Relaxed structures: SnMoO4

In SnMoO4, a fraction x of the Sn atoms was replaced by Ge. Every composition used one cell of 12 atoms with 2 of these sites, and the atoms and the lattice relaxed.

SnMoO4 (I41md), spin-polarized, not the ground state, relaxed in HSE06:
{"group": "I4_1md", "cell": {"a": 6.63, "c": 6.375}, "sites": [["Mo", "4a", 0, 0, 0.2495], ["O", "8b", 0, 0.1933, 0.0019], ["O", "8b", 0, 0.1996, 0.4976], ["Sn", "4a", 0, 0, 0.7503]]}

SnGeMo2O8 (Imm2), spin-polarized, not the ground state, relaxed in PBEsol:
{"group": "Imm2", "cell": {"a": 6.505, "b": 6.525, "c": 6.25}, "sites": [["Ge", "2a", 0, 0, 0.2481], ["Mo", "2a", 0, 0, 0.7486], ["Mo", "2b", 0, 0.5, 0.9988], ["O", "4c", 0.1853, 0, 0.0097], ["O", "4c", 0.1904, 0, 0.4922], ["O", "4d", 0, 0.2967, 0.2454], ["O", "4d", 0, 0.2998, 0.7573], ["Sn", "2b", 0, 0.5, 0.4974]]}

SnGeMo2O8 (Imm2), spin-polarized, not the ground state, relaxed in HSE06:
{"group": "Imm2", "cell": {"a": 6.501, "b": 6.517, "c": 6.216}, "sites": [["Ge", "2a", 0, 0, 0.2495], ["Mo", "2a", 0, 0, 0.7511], ["Mo", "2b", 0, 0.5, 0.9974], ["O", "4c", 0.1866, 0, 0.0154], ["O", "4c", 0.1926, 0, 0.4873], ["O", "4d", 0, 0.2949, 0.2483], ["O", "4d", 0, 0.299, 0.7524], ["Sn", "2b", 0, 0.5, 0.4974]]}

GeMoO4 (I41md), spin-polarized, relaxed in HSE06:
{"group": "I4_1md", "cell": {"a": 6.379, "c": 6.076}, "sites": [["Ge", "4a", 0, 0, 0.7504], ["Mo", "4a", 0, 0, 0.2522], ["O", "8b", 0, 0.1939, 0.5135], ["O", "8b", 0, 0.1956, 0.9847]]}
